Relaxed structures from a DFT study of the aqueous cleavage of the Sn-O bond of Sn(OH)3-OZn(OH)(H2O)2 (a cluster model of an oxide of In, Ga, Zn or Sn, such as IGZO or ITO) by acid hydrolysis with H3O⁺; 3 further explicit waters, hydrolysis

They can include metastable forms and fragments. Learned potentials proposed many of the starting structures.

The reactants' complex (17 H, 11 O, 1 Sn and 1 Zn atoms, charge +1, singlet), relaxed in B3LYP-D4 in a continuum of water:
30
pbc="F F F"
O 0.731 2.12 3.032
Zn 0.525 0.878 1.394
O 0.434 2.603 0.182
O 2.302 0.313 0.559
O -1.217 0.257 0.568
Sn -1.47 -1.458 -0.55
O 0.084 -2.183 -1.624
O -3.251 -2.37 -0.687
O -0.918 -2.404 1.195
O 0.449 -0.768 2.694
O -0.122 1.759 -2.292
O -1.955 -0.154 -2.057
O 1.879 -0.144 -1.979
H 0.385 3.023 2.935
H 1.259 3.113 0.16
H -0.322 2.367 -3.019
H 2.194 0.132 -0.433
H 2.667 -0.5 0.942
H 0.537 -2.893 -1.141
H -3.336 -3.045 0.006
H -0.62 -3.315 1.043
H 1.27 -0.923 -1.915
H 1.315 -1.115 2.957
H -1.643 1.003 0.115
H 0.231 2.365 -0.766
H -0.016 -1.506 2.186
H -2.182 -0.614 -2.88
H -0.859 1.08 -2.273
H 1.279 0.597 -2.222
H 0.37 1.781 3.868

The products' complex (17 H, 11 O, 1 Sn and 1 Zn atoms, charge +1, singlet), relaxed in B3LYP-D4 in a continuum of water:
30
pbc="F F F"
O -0.537 -1.589 -3.267
Zn -0.366 -0.312 -1.744
O -1.998 0.619 -1.091
O 0.94 1.148 -2.113
O 0.296 -1.447 -0.229
Sn 0.594 1.631 1.701
O -1.331 1.864 1.059
O 1.879 0.145 1.154
O -0.177 0.373 3.133
O -1.385 -1.65 1.799
O 1.198 2.61 -0.015
O 1.302 3.068 2.904
O 0.396 -3.701 -1.984
H -0.991 -0.915 2.345
H -2.397 1.244 -1.718
H -1.771 1.15 -0.245
H 1.824 0.856 -2.386
H 1.068 1.761 -1.298
H -1.951 1.572 1.747
H 2.564 0.487 0.556
H -0.411 -1.59 0.474
H -2.289 -1.361 1.599
H -1.431 -1.707 -3.63
H -0.227 -2.487 -2.941
H 0.522 0.001 3.695
H 0.745 3.46 -0.131
H 1.007 -0.934 0.266
H 1.089 2.87 3.831
H 0.575 -3.135 -1.204
H 1.263 -4.032 -2.267
